Relaxed structures from a DFT study of the N vacancy at the threading mixed (a+c) dislocation in GaN (P63mc)

They can include metastable forms and reference structures, such as a clean host or a free molecule. Learned potentials proposed many of the starting structures, and made any amorphous part.

The defect in the dipole's cell (Ga336N335, net moment 1 μB), relaxed in r2SCAN:
671
Lattice="19.2073 -19.3712 2.4399 18.9034 19.3712 -3.2153 0 0 10.3674" pbc="T T T"
N 21.718 9.22 -1.776
N 16.987 11.969 -1.842
N 23.345 12.005 -1.796
N 15.543 14.802 -1.779
N 20.185 11.982 -1.75
N 18.751 14.76 -1.648
N 21.931 14.767 -1.634
Ga 28.037 7.478 -1.53
Ga 13.708 10.112 -1.503
Ga 15.307 7.265 -1.358
Ga 26.451 10.182 -1.384
N 20.619 17.538 -1.431
N 17.439 17.559 -1.446
Ga 16.911 10.098 -1.251
Ga 15.381 12.914 -1.274
Ga 26.61 4.747 -1.156
Ga 24.908 7.445 -1.215
Ga 23.301 10.171 -1.183
Ga 24.942 12.928 -1.19
Ga 18.554 7.341 -1.13
Ga 21.756 7.397 -1.087
Ga 20.122 10.132 -1.141
Ga 18.591 12.892 -1.113
Ga 21.782 12.913 -1.086
Ga 17.176 15.681 -0.987
Ga 20.336 4.613 -0.911
Ga 23.5 4.669 -0.949
Ga 20.367 15.672 -0.933
Ga 28.609 2.136 -0.831
Ga 35.294 0.948 -0.658
Ga 32.103 1.18 -0.664
Ga 25.438 1.967 -0.708
Ga 19.063 18.443 -0.718
Ga 19.149 1.819 -0.618
Ga 22.304 1.874 -0.636
Ga 27.416 -0.682 -0.453
N 32.592 4.825 -0.426
Ga 21.085 -0.924 -0.291
Ga 24.262 -0.865 -0.33
N 7.067 4.639 -0.269
Ga 34.143 3.749 -0.153
Ga 12.854 0.536 -0.123
N 10.346 4.567 -0.099
Ga 9.878 0.841 0.033
Ga 3.55 0.919 0.049
Ga 6.721 0.914 0.041
N 8.857 7.389 -0.036
Ga 26.324 -3.592 0.064
N 29.52 4.847 0.223
N 12.12 7.304 0.25
N 10.53 10.184 0.15
N 31.561 -4.523 0.307
Ga 16.812 -3.797 0.319
Ga 5.43 3.694 0.268
Ga 8.645 3.661 0.341
Ga 28.094 -6.327 0.422
N 13.722 4.392 0.421
N 27.97 7.5 0.41
Ga 7.204 6.465 0.472
N 13.737 10.142 0.467
Ga 29.873 -3.625 0.59
Ga 11.923 3.568 0.566
Ga 31.183 4.2 0.607
N 15.337 7.261 0.613
N 26.404 10.202 0.56
N 12.217 -4.759 0.722
Ga 10.425 6.402 0.663
N 24.887 7.434 0.731
N 16.926 10.108 0.713
N 15.387 12.942 0.691
Ga 15.413 -6.58 0.83
N 26.583 4.71 0.787
N 18.571 7.323 0.833
N 20.119 10.135 0.816
N 23.279 10.178 0.766
N 18.58 12.912 0.846
N 24.896 12.958 0.759
N 10.653 -7.42 0.873
Ga 31.361 -6.413 0.853
N 30.326 -1.529 0.928
N 17.137 4.492 0.939
Ga 29.595 6.651 0.855
N 21.759 7.381 0.867
Ga 12.089 9.181 0.909
N 21.753 12.934 0.867
N 33.471 -1.712 0.97
N 20.366 4.58 1.049
N 23.52 4.633 1.002
Ga 13.677 6.272 1.041
Ga 28.017 9.302 1.045
N 17.132 15.713 0.974
N 20.324 15.705 1.023
N 28.706 2.027 1.133
Ga 13.718 12.015 1.136
N 7.556 -7.371 1.226
Ga 13.861 -4.047 1.182
N 25.517 1.889 1.248
Ga 15.291 9.149 1.219
N 19.017 18.485 1.237
Ga 12.288 -6.571 1.327
N 9.231 -4.655 1.261
Ga 33.181 -3.605 1.287
N 35.311 0.995 1.3
N 32.086 1.172 1.29
N 19.181 1.774 1.341
N 22.347 1.837 1.321
Ga 26.496 6.556 1.293
Ga 24.879 9.266 1.331
N 16.021 1.627 1.361
Ga 28.173 3.859 1.367
Ga 16.959 6.386 1.419
Ga 18.519 9.191 1.418
Ga 16.948 11.966 1.377
Ga 23.343 12.003 1.438
Ga 15.456 14.777 1.436
Ga 10.699 -9.222 1.484
N 6.163 -4.596 1.491
N 27.447 -0.852 1.528
Ga 23.369 6.491 1.51
Ga 21.72 9.231 1.455
Ga 20.165 11.977 1.477
N 11.202 -1.979 1.562
N 24.279 -0.918 1.624
Ga 15.603 3.502 1.595
Ga 20.193 6.449 1.552
Ga 18.706 14.741 1.575
Ga 21.904 14.752 1.596
N 8.053 -1.842 1.682
N 14.77 -1.373 1.706
N 17.921 -1.063 1.727
N 21.107 -0.966 1.666
Ga 35.101 -0.894 1.722
Ga 31.932 -0.769 1.727
Ga 18.814 3.647 1.749
Ga 25.13 3.749 1.664
Ga 9.17 -6.491 1.771
Ga 10.838 -3.817 1.845
N 4.887 -1.825 1.759
N 12.837 0.568 1.808
Ga 21.997 3.702 1.763
N 34.093 3.789 1.782
Ga 17.398 17.524 1.776
Ga 20.585 17.513 1.795
Ga 27.194 1.045 1.945
N 19.899 -3.751 2.028
N 23.068 -3.708 1.96
N 26.308 -3.67 2.027
N 3.575 0.945 2.005
N 6.745 0.943 1.996
N 9.891 0.883 1.985
Ga 23.984 0.96 2.033
N 23.054 -14.726 2.127
Ga 7.769 -3.7 2.13
Ga 17.679 0.825 2.11
Ga 20.818 0.91 2.078
Ga 30.462 1.909 2.089
Ga 33.776 1.915 2.075
N 19.879 -14.727 2.184
N 21.64 -6.484 2.203
N 24.84 -6.45 2.205
N 5.454 3.721 2.227
N 21.624 -11.98 2.274
N 24.822 -11.968 2.268
N 23.276 -9.218 2.279
N 16.789 -3.883 2.257
Ga 4.632 -3.684 2.253
Ga 29.011 -1.808 2.341
Ga 14.66 0.574 2.255
N 8.672 3.699 2.303
N 16.757 -14.674 2.366
N 18.466 -11.975 2.423
N 20.098 -9.247 2.363
N 26.491 -9.203 2.354
N 18.489 -6.536 2.375
N 28.073 -6.441 2.384
Ga 19.574 -1.884 2.444
Ga 22.742 -1.835 2.386
Ga 25.914 -1.777 2.357
Ga 12.881 -1.396 2.407
Ga 9.703 -1.001 2.385
N 31.036 3.788 2.429
N 7.226 6.488 2.432
Ga 19.58 -18.458 2.514
N 29.623 -3.758 2.472
Ga 16.404 -2.036 2.535
Ga 3.334 -0.922 2.488
Ga 6.513 -0.927 2.451
N 11.948 3.592 2.522
N 16.947 -9.251 2.611
N 10.458 6.426 2.63
Ga 21.459 -15.688 2.721
N 15.345 -11.92 2.728
Ga 21.518 -4.618 2.701
Ga 24.706 -4.57 2.693
Ga 11.56 1.696 2.718
Ga 2.021 1.842 2.728
Ga 8.377 1.817 2.729
Ga 5.197 1.851 2.713
Ga 18.317 -15.69 2.821
N 15.354 -6.557 2.769
N 31.37 -6.365 2.81
Ga 32.68 4.662 2.837
N 29.544 6.56 2.792
Ga 20.056 -12.924 2.936
Ga 23.217 -12.909 2.86
Ga 21.702 -10.152 2.946
Ga 24.877 -10.127 2.934
Ga 23.255 -7.363 2.865
Ga 26.451 -7.341 2.946
Ga 18.407 -4.681 2.862
Ga 27.947 -4.576 2.908
N 12.117 9.189 2.882
N 13.796 -9.23 2.999
Ga 20.103 -7.409 2.957
N 13.741 -3.78 3.003
Ga 7.088 4.613 2.953
N 13.735 6.29 3.018
N 27.973 9.263 2.985
Ga 18.556 -10.167 3.114
Ga 28.086 -10.125 3.075
Ga 10.352 4.526 3.114
N 13.725 12.051 3.106
Ga 16.931 -12.899 3.159
N 12.208 -11.877 3.178
Ga 16.982 -7.435 3.233
Ga 29.692 -7.308 3.218
N 33.106 -3.578 3.238
N 26.446 6.508 3.236
Ga 8.848 7.376 3.181
N 15.316 9.158 3.189
N 12.224 -6.519 3.267
Ga 15.332 -4.718 3.329
N 28.086 3.763 3.308
N 24.854 9.247 3.277
N 16.964 11.986 3.343
Ga 15.425 -10.131 3.434
N 10.641 -9.192 3.426
Ga 31.335 -4.47 3.447
N 16.984 6.37 3.384
N 18.533 9.19 3.378
N 21.715 9.221 3.408
Ga 10.493 10.187 3.364
N 20.177 11.986 3.434
N 23.342 12.005 3.388
N 15.468 14.831 3.405
N 15.544 3.511 3.535
Ga 29.664 4.788 3.493
N 20.184 6.426 3.508
N 23.337 6.46 3.46
Ga 12.079 7.287 3.459
N 18.727 14.767 3.536
N 21.922 14.768 3.55
Ga 13.846 -12.767 3.568
N 25.061 3.701 3.606
Ga 13.851 -7.434 3.663
N 9.11 -6.453 3.714
N 35.061 -0.839 3.677
N 31.983 -0.633 3.687
N 18.772 3.616 3.707
N 21.946 3.659 3.716
Ga 13.764 4.411 3.658
Ga 28.035 7.474 3.656
Ga 13.686 10.144 3.672
N 17.424 17.566 3.736
N 10.742 -3.736 3.781
Ga 15.3 7.277 3.823
Ga 26.451 10.18 3.801
N 20.612 17.538 3.752
Ga 12.272 -10.086 3.851
N 27.062 1 3.894
N 30.268 1.386 3.911
Ga 16.901 10.108 3.93
Ga 15.349 12.936 3.904
Ga 12.361 -4.718 3.968
N 20.754 0.859 4.031
N 23.898 0.905 3.985
N 33.8 2.052 4.025
Ga 26.604 4.741 4.032
Ga 24.907 7.442 3.969
Ga 20.118 10.135 4.042
Ga 23.3 10.17 4
Ga 24.941 12.927 3.994
Ga 10.716 -7.401 4.118
N 7.702 -3.653 4.076
N 17.626 0.783 4.059
Ga 18.55 7.346 4.053
Ga 21.755 7.396 4.096
Ga 18.58 12.897 4.07
Ga 21.778 12.913 4.097
N 4.579 -3.646 4.204
Ga 33.399 -1.765 4.163
N 14.621 0.545 4.188
Ga 17.087 4.546 4.151
Ga 23.499 4.664 4.233
Ga 17.144 15.69 4.189
Ga 20.356 15.673 4.249
N 22.668 -1.89 4.339
N 25.817 -1.835 4.313
N 28.899 -1.727 4.258
N 12.827 -1.328 4.343
N 9.643 -0.951 4.345
Ga 20.333 4.614 4.272
N 19.513 -1.942 4.399
N 3.282 -0.881 4.442
N 6.455 -0.881 4.407
Ga 28.557 2.106 4.362
N 19.601 -18.427 4.471
Ga 7.578 -7.369 4.468
Ga 9.258 -4.681 4.504
N 16.397 -2.116 4.486
Ga 35.308 0.948 4.528
Ga 32.188 1.195 4.523
Ga 22.295 1.873 4.546
Ga 25.437 1.939 4.457
Ga 19.058 18.446 4.465
Ga 30.256 -0.499 4.596
Ga 15.991 1.71 4.582
Ga 19.142 1.821 4.564
N 21.474 -15.663 4.675
N 21.457 -4.663 4.654
Ga 6.153 -4.612 4.727
N 24.655 -4.61 4.651
N 11.497 1.776 4.676
N 1.975 1.885 4.682
N 5.153 1.891 4.669
N 8.336 1.865 4.686
N 18.315 -15.66 4.771
N 23.226 -12.891 4.816
N 23.234 -7.381 4.821
N 18.326 -4.742 4.808
Ga 11.149 -2.067 4.795
Ga 27.312 -0.76 4.804
N 32.544 4.765 4.766
N 20.046 -12.909 4.887
N 21.687 -10.151 4.898
N 24.886 -10.118 4.894
N 20.056 -7.432 4.906
N 26.461 -7.336 4.914
N 27.905 -4.55 4.853
Ga 8.021 -1.877 4.908
Ga 14.74 -1.286 4.943
Ga 17.891 -0.998 4.949
Ga 21.062 -0.925 4.892
Ga 24.211 -0.877 4.853
N 7.068 4.643 4.915
N 28.11 -10.114 5.042
Ga 4.857 -1.848 4.987
Ga 34.141 3.748 5.04
N 16.89 -12.892 5.103
N 18.517 -10.174 5.06
Ga 12.852 0.537 5.061
N 10.344 4.571 5.085
N 8.859 7.401 5.149
Ga 18.055 -17.527 5.224
N 16.91 -7.473 5.176
N 29.713 -7.291 5.194
Ga 23.02 -3.674 5.187
Ga 26.213 -3.619 5.245
Ga 9.877 0.842 5.217
Ga 3.551 0.92 5.233
Ga 6.721 0.915 5.225
N 15.213 -4.81 5.267
Ga 19.874 -3.711 5.261
N 10.533 10.215 5.337
Ga 19.93 -14.766 5.417
Ga 23.09 -14.753 5.356
N 15.359 -10.168 5.376
Ga 21.634 -6.461 5.435
Ga 24.813 -6.422 5.431
N 31.292 -4.39 5.41
N 29.549 4.825 5.421
N 12.118 7.313 5.433
N 13.753 -12.866 5.508
Ga 21.653 -11.993 5.507
Ga 24.834 -11.976 5.495
Ga 23.28 -9.212 5.508
Ga 16.805 -3.799 5.504
Ga 29.458 -3.516 5.491
Ga 5.431 3.696 5.452
Ga 8.644 3.663 5.525
Ga 16.818 -14.748 5.597
Ga 20.121 -9.244 5.599
Ga 26.48 -9.187 5.581
N 13.775 -7.474 5.603
Ga 18.506 -6.512 5.617
Ga 28.029 -6.369 5.626
N 13.717 4.396 5.603
N 27.978 7.492 5.594
N 13.737 10.147 5.643
Ga 18.512 -12.004 5.66
Ga 11.921 3.571 5.75
Ga 7.206 6.471 5.656
N 26.407 10.199 5.744
N 12.21 -10.129 5.79
Ga 10.424 6.407 5.847
N 15.335 7.263 5.795
Ga 16.988 -9.271 5.855
N 12.214 -4.761 5.906
Ga 31.171 4.065 5.866
N 24.885 7.438 5.914
N 16.926 10.109 5.895
N 23.278 10.179 5.95
N 15.396 12.949 5.873
N 24.898 12.957 5.942
Ga 15.396 -11.982 5.976
Ga 15.408 -6.583 6.014
Ga 31.287 -6.298 5.982
N 26.578 4.722 5.97
Ga 29.606 6.633 6.04
N 18.568 7.324 6.016
N 21.756 7.384 6.049
N 20.119 10.137 5.999
N 18.584 12.914 6.03
N 10.652 -7.424 6.057
N 33.425 -1.674 6.133
N 17.134 4.493 6.121
Ga 12.088 9.19 6.093
N 21.755 12.935 6.05
N 17.159 15.722 6.15
Ga 13.851 -9.263 6.243
N 20.361 4.582 6.231
N 23.508 4.643 6.182
Ga 13.675 6.274 6.224
Ga 28.02 9.296 6.227
N 20.333 15.707 6.205
N 28.62 2.057 6.295
Ga 13.741 12.001 6.312
Ga 12.276 -11.921 6.421
N 7.555 -7.372 6.41
N 9.229 -4.656 6.444
Ga 13.858 -4.049 6.368
Ga 33.073 -3.563 6.431
N 25.463 1.92 6.414
Ga 15.293 9.147 6.401
N 19.021 18.489 6.42
Ga 12.286 -6.573 6.511
N 30.257 -0.444 6.502
N 35.324 1.018 6.491
N 32.219 1.349 6.452
N 16.017 1.627 6.544
N 19.172 1.775 6.523
N 22.327 1.843 6.503
Ga 26.496 6.563 6.477
Ga 24.879 9.268 6.515
Ga 28.177 3.879 6.554
Ga 16.958 6.386 6.602
Ga 18.52 9.191 6.601
Ga 21.719 9.233 6.639
Ga 16.957 11.963 6.56
Ga 23.344 12.003 6.622
Ga 15.514 14.779 6.62
Ga 10.699 -9.225 6.669
N 6.16 -4.597 6.675
N 11.201 -1.98 6.746
N 27.291 -0.745 6.742
Ga 20.191 6.45 6.735
Ga 23.365 6.498 6.693
Ga 20.167 11.977 6.661
N 24.232 -0.904 6.81
Ga 15.604 3.501 6.781
Ga 25.116 3.77 6.842
Ga 18.723 14.742 6.758
Ga 21.909 14.753 6.779
N 4.884 -1.825 6.942
N 8.051 -1.843 6.865
N 14.766 -1.374 6.89
N 17.913 -1.064 6.912
N 21.088 -0.964 6.851
Ga 35.096 -0.875 6.901
Ga 18.811 3.648 6.932
Ga 21.991 3.707 6.947
Ga 9.169 -6.493 6.955
Ga 10.836 -3.818 7.029
Ga 32.067 -0.593 6.992
N 12.835 0.567 6.992
N 34.126 3.852 6.977
Ga 17.405 17.529 6.961
Ga 20.588 17.515 6.979
N 23.045 -3.705 7.145
Ga 27.109 1.126 7.136
Ga 30.34 1.504 7.14
N 18.014 -17.472 7.179
N 19.888 -3.753 7.213
N 26.236 -3.634 7.204
N 3.577 0.945 7.189
N 6.745 0.943 7.18
N 9.89 0.883 7.169
Ga 23.959 0.971 7.216
N 23.055 -14.722 7.311
Ga 7.767 -3.701 7.313
Ga 17.674 0.824 7.294
Ga 20.807 0.912 7.262
Ga 33.819 1.997 7.296
N 19.878 -14.727 7.367
N 21.638 -6.486 7.388
N 24.838 -6.438 7.391
N 16.784 -3.885 7.442
Ga 4.628 -3.685 7.436
N 29.378 -3.303 7.398
Ga 14.658 0.573 7.438
N 5.456 3.722 7.41
N 16.748 -14.679 7.543
N 21.624 -11.979 7.458
N 24.827 -11.957 7.454
N 20.096 -9.25 7.547
N 23.277 -9.215 7.464
N 26.503 -9.169 7.545
Ga 25.865 -1.76 7.546
Ga 28.952 -1.451 7.464
N 8.672 3.699 7.487
N 18.462 -11.979 7.606
N 18.486 -6.541 7.56
N 28.095 -6.329 7.597
Ga 19.564 -1.886 7.629
Ga 22.721 -1.833 7.572
Ga 12.879 -1.396 7.591
Ga 9.701 -1.001 7.569
Ga 6.511 -0.927 7.634
N 7.229 6.491 7.616
Ga 19.584 -18.46 7.698
Ga 16.399 -2.038 7.72
Ga 3.331 -0.922 7.671
N 11.948 3.59 7.706
N 31.052 3.781 7.689
N 16.941 -9.26 7.796
N 10.459 6.426 7.814
Ga 21.459 -15.687 7.904
N 15.328 -11.942 7.915
Ga 21.508 -4.619 7.886
Ga 24.69 -4.56 7.882
Ga 11.559 1.696 7.902
Ga 2.025 1.844 7.912
Ga 8.376 1.817 7.913
Ga 5.198 1.851 7.897
Ga 18.315 -15.689 8.003
Ga 23.22 -12.904 8.044
Ga 23.258 -7.36 8.049
N 15.351 -6.561 7.953
N 31.383 -6.315 7.971
Ga 18.402 -4.684 8.047
Ga 32.669 4.698 8.009
N 29.544 6.576 7.975
Ga 20.055 -12.924 8.12
Ga 21.704 -10.15 8.13
Ga 24.886 -10.111 8.119
Ga 20.101 -7.411 8.141
Ga 26.473 -7.29 8.131
Ga 27.983 -4.402 8.063
Ga 7.089 4.615 8.136
N 12.127 9.181 8.065
N 13.793 -9.235 8.182
N 13.739 -3.783 8.188
N 13.739 6.285 8.202
N 27.973 9.268 8.168
Ga 16.927 -12.902 8.342
Ga 18.555 -10.17 8.297
Ga 28.091 -10.108 8.259
Ga 10.352 4.525 8.297
N 13.779 11.997 8.283
N 12.205 -11.884 8.358
Ga 16.979 -7.441 8.416
Ga 29.703 -7.266 8.398
N 33.181 -3.548 8.407
N 26.446 6.515 8.42
Ga 8.849 7.378 8.364
N 15.332 9.139 8.372
N 12.224 -6.522 8.45
Ga 15.33 -4.721 8.513
N 28.09 3.781 8.492
N 24.855 9.25 8.461
Ga 10.502 10.18 8.546
Ga 15.417 -10.145 8.617
N 10.643 -9.195 8.609
Ga 29.681 4.786 8.644
N 16.99 6.363 8.567
N 23.338 6.464 8.643
Ga 12.082 7.28 8.643
N 18.54 9.183 8.561
Ga 13.823 -12.808 8.747
Ga 31.579 -4.541 8.747
N 15.548 3.508 8.722
N 20.187 6.424 8.692
Ga 13.849 -7.438 8.846
N 25.06 3.717 8.789
Ga 13.767 4.407 8.844
N 9.111 -6.455 8.898
N 35.066 -0.834 8.856
N 32.001 -0.638 8.912
N 18.777 3.613 8.891
N 21.95 3.661 8.901
Ga 12.272 -10.094 9.036
N 10.743 -3.737 8.964
N 27.067 1.085 9.094
N 30.257 1.34 9.079
Ga 12.36 -4.72 9.152
N 17.632 0.782 9.244
N 20.764 0.86 9.216
N 23.916 0.915 9.174
Ga 10.716 -7.403 9.301
N 7.704 -3.654 9.259
N 33.762 2.047 9.254
Ga 17.092 4.543 9.337
N 4.582 -3.646 9.387
Ga 33.421 -1.76 9.383
N 14.624 0.544 9.372
N 22.711 -1.879 9.529
N 25.919 -1.799 9.507
N 12.83 -1.33 9.527
N 9.645 -0.952 9.528
N 19.531 -1.938 9.585
N 3.284 -0.881 9.626
N 6.456 -0.882 9.59
Ga 30.108 -0.655 9.579
N 19.607 -18.425 9.655
Ga 7.58 -7.371 9.651
Ga 9.259 -4.682 9.688
N 16.405 -2.114 9.671
N 21.485 -4.652 9.84
N 24.725 -4.577 9.848
Ga 15.995 1.707 9.767
N 21.48 -15.661 9.858
Ga 6.155 -4.613 9.911
N 11.499 1.774 9.86
N 1.973 1.884 9.866
N 5.153 1.89 9.852
N 8.337 1.863 9.87
N 18.325 -15.65 9.954
N 23.232 -12.885 9.999
N 23.256 -7.365 10.005
N 18.338 -4.737 9.992
Ga 11.151 -2.068 9.979
N 20.053 -12.903 10.07
N 21.697 -10.143 10.082
N 24.9 -10.102 10.077
N 20.068 -7.424 10.089
N 26.505 -7.292 10.095
N 28.132 -4.398 10.063
Ga 8.023 -1.877 10.092
Ga 14.745 -1.286 10.127
Ga 17.901 -0.998 10.133
N 18.526 -10.163 10.242
N 28.118 -10.109 10.224
Ga 4.858 -1.848 10.17
N 16.906 -12.869 10.285
Ga 18.066 -17.518 10.409
N 16.917 -7.466 10.359
N 29.76 -7.291 10.372
Ga 19.889 -3.709 10.444
Ga 23.058 -3.666 10.371
Ga 23.094 -14.749 10.539
N 15.219 -4.807 10.451
Ga 19.938 -14.76 10.6
N 15.367 -10.154 10.557
Ga 21.648 -6.454 10.618
Ga 24.84 -6.403 10.615
N 13.763 -12.832 10.685
Ga 21.66 -11.987 10.69
Ga 24.84 -11.967 10.677
Ga 23.291 -9.201 10.692
Ga 16.844 -14.717 10.788
Ga 18.524 -11.99 10.845
Ga 20.129 -9.236 10.783
Ga 26.496 -9.167 10.76
N 13.778 -7.469 10.786
Ga 18.514 -6.507 10.8
N 12.211 -10.119 10.975
Ga 16.995 -9.263 11.037
Ga 15.404 -11.967 11.153
Ga 13.855 -9.258 11.425
Ga 12.279 -11.913 11.602
N 18.006 -17.47 12.364
